Relaxed structures from a DFT study of CH3N adsorbed on Si-terminated C54-TiSi2(111)

They can include metastable forms and reference structures, such as a clean host or a free molecule. Learned potentials proposed many of the starting structures, and made any amorphous part.

A slab (CH3NSi48Ti24), relaxed in rev-vdW-DF2 with the first 30 atoms held:
77
Lattice="11.8869 0 0 -3.2621 11.4608 0 0 0 22.5" pbc="T T F"
Si 0.07 2.651 6
Si 6.014 2.651 6
Si 2.945 6.471 6
Si 8.889 6.471 6
Si -0.123 10.292 6
Si 5.82 10.292 6
Si 3.042 1.896 6.934
Si 8.986 1.896 6.934
Si -0.026 5.716 6.934
Si 5.917 5.716 6.934
Si 2.849 9.536 6.934
Si 8.792 9.536 6.934
Ti 5.072 0.384 7.256
Ti 11.016 0.384 7.256
Ti 2.004 4.204 7.256
Ti 7.947 4.204 7.256
Ti -1.065 8.024 7.256
Ti 4.879 8.024 7.256
Ti -0.968 3.448 8.19
Ti 4.975 3.448 8.19
Ti 1.907 7.269 8.19
Ti 7.85 7.269 8.19
Ti -1.162 11.089 8.19
Ti 4.782 11.089 8.19
Si 1.062 1.936 8.512
Si 7.005 1.936 8.512
Si 3.937 5.757 8.512
Si 9.88 5.757 8.512
Si 0.868 9.577 8.512
Si 6.812 9.577 8.512
Si 3.797 8.838 9.441
Si 3.995 1.215 9.455
Si 9.938 1.202 9.463
Si 0.93 5.024 9.456
Si 6.874 5.032 9.46
Si -2.126 8.845 9.454
Si 8.865 3.45 9.733
Si 2.926 3.453 9.731
Si -0.145 7.264 9.728
Si 5.794 7.275 9.732
Si 2.71 11.097 9.7
Si 8.661 11.079 9.722
Si -0.046 2.697 10.535
Si 5.887 2.713 10.538
Si 2.829 6.516 10.533
Si 8.781 6.512 10.544
Si -0.242 10.348 10.538
Si 5.666 10.338 10.63
Ti 1.99 1.178 11.12
Ti 7.922 1.194 11.102
Ti -1.071 4.99 11.129
Ti 4.875 5.009 11.14
Ti 1.786 8.812 11.088
Ti 7.758 8.806 11.104
Ti 4.942 0.435 11.882
Ti 10.912 0.446 11.903
Ti 1.859 4.254 11.895
Ti 7.808 4.263 11.903
Ti -1.195 8.077 11.89
Ti 4.738 8.079 11.927
Si -2.287 10.375 12.232
Si 3.63 10.386 12.245
Si 3.82 2.737 12.259
Si 9.742 2.721 12.265
Si 0.746 6.558 12.262
Si 6.707 6.57 12.255
Si 0.199 2.61 12.894
Si 6.168 2.572 12.893
Si 3.077 6.396 12.886
Si 9.04 6.414 12.907
Si 0.052 10.206 12.893
Si 6.287 10.15 12.979
N 4.683 9.557 13.506
H 3.241 9.017 14.946
C 4.282 9.374 14.912
H 4.922 8.621 15.395
H 4.352 10.323 15.468

A slab (CH3NSi48Ti24), relaxed in rev-vdW-DF2 with the first 30 atoms held:
77
Lattice="11.8869 0 0 -3.2621 11.4608 0 0 0 22.5" pbc="T T F"
Si 0.07 2.651 6
Si 6.014 2.651 6
Si 2.945 6.471 6
Si 8.889 6.471 6
Si -0.123 10.292 6
Si 5.82 10.292 6
Si 3.042 1.896 6.934
Si 8.986 1.896 6.934
Si -0.026 5.716 6.934
Si 5.917 5.716 6.934
Si 2.849 9.536 6.934
Si 8.792 9.536 6.934
Ti 5.072 0.384 7.256
Ti 11.016 0.384 7.256
Ti 2.004 4.204 7.256
Ti 7.947 4.204 7.256
Ti -1.065 8.024 7.256
Ti 4.879 8.024 7.256
Ti -0.968 3.448 8.19
Ti 4.975 3.448 8.19
Ti 1.907 7.269 8.19
Ti 7.85 7.269 8.19
Ti -1.162 11.089 8.19
Ti 4.782 11.089 8.19
Si 1.062 1.936 8.512
Si 7.005 1.936 8.512
Si 3.937 5.757 8.512
Si 9.88 5.757 8.512
Si 0.868 9.577 8.512
Si 6.812 9.577 8.512
Si 0.917 5.022 9.449
Si -2.119 8.853 9.445
Si 3.989 1.219 9.459
Si 9.931 1.205 9.468
Si 6.873 5.033 9.453
Si 3.804 8.846 9.455
Si 2.913 3.46 9.741
Si 8.878 3.453 9.735
Si -0.156 7.264 9.723
Si 5.792 7.275 9.718
Si 8.659 11.079 9.729
Si 2.738 11.097 9.763
Si -0.061 2.683 10.538
Si 5.884 2.702 10.543
Si 2.8 6.52 10.534
Si 8.787 6.519 10.532
Si -0.249 10.349 10.53
Si 5.698 10.363 10.582
Ti 1.979 1.183 11.135
Ti -1.075 4.991 11.13
Ti 4.844 5.022 11.106
Ti 1.771 8.819 11.106
Ti 7.763 8.808 11.073
Ti 7.882 1.18 11.267
Ti 10.857 0.429 11.905
Ti 4.989 0.52 11.936
Ti 1.807 4.279 11.882
Ti 7.836 4.285 11.872
Ti -1.198 8.101 11.886
Ti 4.783 8.051 11.908
Si 6.716 6.549 12.219
Si 3.672 10.24 12.198
Si 9.73 2.722 12.304
Si 3.723 2.759 12.289
Si 0.742 6.58 12.262
Si -2.329 10.384 12.273
Si 0.181 2.602 12.897
Si 5.912 3.114 12.905
Si 3.085 6.405 12.886
Si 9.047 6.431 12.895
Si 6.182 10.027 12.901
Si 0.03 10.284 12.879
N 6.777 0.339 12.985
C 7.036 0.516 14.418
H 8.071 0.221 14.668
H 6.91 1.576 14.701
H 3.077 11.374 15.024

A slab (CH3NSi48Ti24), relaxed in rev-vdW-DF2 with the first 30 atoms held:
77
Lattice="11.8869 0 0 -3.2621 11.4608 0 0 0 22.5" pbc="T T F"
Si 0.07 2.651 6
Si 6.014 2.651 6
Si 2.945 6.471 6
Si 8.889 6.471 6
Si -0.123 10.292 6
Si 5.82 10.292 6
Si 3.042 1.896 6.934
Si 8.986 1.896 6.934
Si -0.026 5.716 6.934
Si 5.917 5.716 6.934
Si 2.849 9.536 6.934
Si 8.792 9.536 6.934
Ti 5.072 0.384 7.256
Ti 11.016 0.384 7.256
Ti 2.004 4.204 7.256
Ti 7.947 4.204 7.256
Ti -1.065 8.024 7.256
Ti 4.879 8.024 7.256
Ti -0.968 3.448 8.19
Ti 4.975 3.448 8.19
Ti 1.907 7.269 8.19
Ti 7.85 7.269 8.19
Ti -1.162 11.089 8.19
Ti 4.782 11.089 8.19
Si 1.062 1.936 8.512
Si 7.005 1.936 8.512
Si 3.937 5.757 8.512
Si 9.88 5.757 8.512
Si 0.868 9.577 8.512
Si 6.812 9.577 8.512
Si 3.977 1.228 9.434
Si 3.816 8.855 9.447
Si 9.939 1.206 9.458
Si 0.92 5.029 9.454
Si 6.873 5.019 9.456
Si -2.13 8.849 9.456
Si 8.868 3.449 9.731
Si 2.92 3.468 9.718
Si -0.158 7.276 9.722
Si 5.802 7.266 9.733
Si 2.699 11.095 9.724
Si 8.668 11.084 9.716
Si -0.062 2.709 10.533
Si 5.893 2.687 10.536
Si 2.84 6.503 10.541
Si 5.716 10.345 10.549
Si 8.755 6.506 10.55
Si -0.231 10.369 10.619
Ti 1.96 1.203 11.056
Ti -1.085 4.997 11.123
Ti 4.876 4.995 11.119
Ti 1.807 8.806 11.071
Ti 7.753 8.818 11.126
Ti 7.942 1.184 11.154
Ti 10.91 0.42 11.899
Ti 1.867 4.249 11.893
Ti 7.819 4.255 11.895
Ti -1.19 8.052 11.922
Ti 4.748 8.068 11.9
Ti 4.874 0.389 12.051
Si 3.825 2.763 12.226
Si 0.774 6.527 12.207
Si -2.214 10.387 12.186
Si 3.667 10.354 12.168
Si 9.778 2.734 12.254
Si 6.707 6.555 12.261
Si 0.233 2.575 12.889
Si 6.145 2.62 12.89
Si 3.104 6.398 12.906
Si 9.043 6.409 12.916
Si 5.986 10.221 12.913
Si 0.248 9.767 13.042
N 0.8 11.239 13.742
H 3.659 1.479 14.924
C 3.586 0.38 14.979
H 2.535 0.112 15.189
H 4.2 0.04 15.83

A slab (CH3NSi48Ti24), relaxed in rev-vdW-DF2 with the first 30 atoms held:
77
Lattice="11.8869 0 0 -3.2621 11.4608 0 0 0 22.5" pbc="T T F"
Si 0.07 2.651 6
Si 6.014 2.651 6
Si 2.945 6.471 6
Si 8.889 6.471 6
Si -0.123 10.292 6
Si 5.82 10.292 6
Si 3.042 1.896 6.934
Si 8.986 1.896 6.934
Si -0.026 5.716 6.934
Si 5.917 5.716 6.934
Si 2.849 9.536 6.934
Si 8.792 9.536 6.934
Ti 5.072 0.384 7.256
Ti 11.016 0.384 7.256
Ti 2.004 4.204 7.256
Ti 7.947 4.204 7.256
Ti -1.065 8.024 7.256
Ti 4.879 8.024 7.256
Ti -0.968 3.448 8.19
Ti 4.975 3.448 8.19
Ti 1.907 7.269 8.19
Ti 7.85 7.269 8.19
Ti -1.162 11.089 8.19
Ti 4.782 11.089 8.19
Si 1.062 1.936 8.512
Si 7.005 1.936 8.512
Si 3.937 5.757 8.512
Si 9.88 5.757 8.512
Si 0.868 9.577 8.512
Si 6.812 9.577 8.512
Si 3.985 1.202 9.449
Si 0.95 5.033 9.446
Si 9.941 1.213 9.453
Si 6.873 5.026 9.455
Si -2.15 8.846 9.468
Si 3.796 8.86 9.459
Si 2.912 3.444 9.723
Si 8.86 3.455 9.718
Si -0.159 7.259 9.729
Si 2.72 11.101 9.741
Si 8.684 11.094 9.734
Si 5.807 7.277 9.763
Si -0.031 2.699 10.532
Si 5.869 2.7 10.534
Si 2.82 6.53 10.53
Si -0.255 10.324 10.538
Si 5.691 10.343 10.543
Si 8.766 6.544 10.582
Ti 1.993 1.172 11.13
Ti 7.913 1.202 11.106
Ti -1.055 4.989 11.073
Ti 4.84 4.999 11.106
Ti 1.786 8.824 11.135
Ti 7.688 8.821 11.268
Ti 4.876 0.46 11.883
Ti 10.906 0.466 11.872
Ti 7.852 4.231 11.908
Ti 1.872 4.282 11.886
Ti -1.223 8.071 11.906
Ti 4.796 8.161 11.936
Si 9.786 2.729 12.219
Si 6.74 6.419 12.2
Si 3.811 2.76 12.262
Si 0.741 6.564 12.273
Si -2.349 10.363 12.303
Si 3.53 10.4 12.288
Si 0.23 2.612 12.895
Si 6.154 2.586 12.886
Si 9.251 6.207 12.901
Si 3.1 6.464 12.88
Si -0.012 10.243 12.897
Si 5.719 10.755 12.904
N 6.585 7.981 12.984
C 6.844 8.16 14.417
H 7.878 7.861 14.668
H 6.722 9.22 14.699
H 6.145 7.56 15.024

A slab (CH3NSi48Ti24), relaxed in rev-vdW-DF2 with the first 30 atoms held:
77
Lattice="11.8869 0 0 -3.2621 11.4608 0 0 0 22.5" pbc="T T F"
Si 0.07 2.651 6
Si 6.014 2.651 6
Si 2.945 6.471 6
Si 8.889 6.471 6
Si -0.123 10.292 6
Si 5.82 10.292 6
Si 3.042 1.896 6.934
Si 8.986 1.896 6.934
Si -0.026 5.716 6.934
Si 5.917 5.716 6.934
Si 2.849 9.536 6.934
Si 8.792 9.536 6.934
Ti 5.072 0.384 7.256
Ti 11.016 0.384 7.256
Ti 2.004 4.204 7.256
Ti 7.947 4.204 7.256
Ti -1.065 8.024 7.256
Ti 4.879 8.024 7.256
Ti -0.968 3.448 8.19
Ti 4.975 3.448 8.19
Ti 1.907 7.269 8.19
Ti 7.85 7.269 8.19
Ti -1.162 11.089 8.19
Ti 4.782 11.089 8.19
Si 1.062 1.936 8.512
Si 7.005 1.936 8.512
Si 3.937 5.757 8.512
Si 9.88 5.757 8.512
Si 0.868 9.577 8.512
Si 6.812 9.577 8.512
Si 4.021 1.208 9.448
Si 3.809 8.835 9.45
Si 9.943 1.217 9.451
Si 0.922 5.023 9.454
Si 6.878 5.022 9.463
Si -2.134 8.856 9.463
Si 2.917 3.438 9.735
Si 8.863 3.448 9.727
Si -0.155 7.275 9.73
Si 5.793 7.258 9.728
Si 2.733 11.078 9.734
Si 8.669 11.107 9.736
Si 5.897 2.687 10.54
Si 2.82 6.488 10.536
Si 8.76 6.541 10.531
Si 5.681 10.325 10.545
Si -0.053 2.723 10.63
Si -0.204 10.367 10.566
Ti 2.03 1.192 11.062
Ti 7.945 1.183 11.134
Ti -1.11 5.02 11.063
Ti 4.865 4.984 11.128
Ti 1.81 8.791 11.093
Ti 7.731 8.834 11.127
Ti 4.939 0.428 11.906
Ti 10.808 0.404 11.892
Ti 1.84 4.216 11.909
Ti 7.854 4.247 11.907
Ti -1.183 8.11 11.921
Ti 4.73 8.058 11.891
Si 0.73 6.516 12.236
Si 6.707 6.549 12.243
Si -2.249 10.435 12.151
Si 3.814 2.728 12.298
Si 9.904 2.751 12.263
Si 3.614 10.355 12.26
Si 6.16 2.606 12.894
Si 3.066 6.396 12.896
Si 9.054 6.422 12.885
Si 0.198 10.087 12.921
Si 5.947 10.182 12.913
Si 0.401 2.299 12.994
N 0.695 0.463 13.232
C 0.79 0.14 14.688
H -2.831 10.575 14.872
H 1.834 0.221 15.029
H 0.164 0.83 15.276
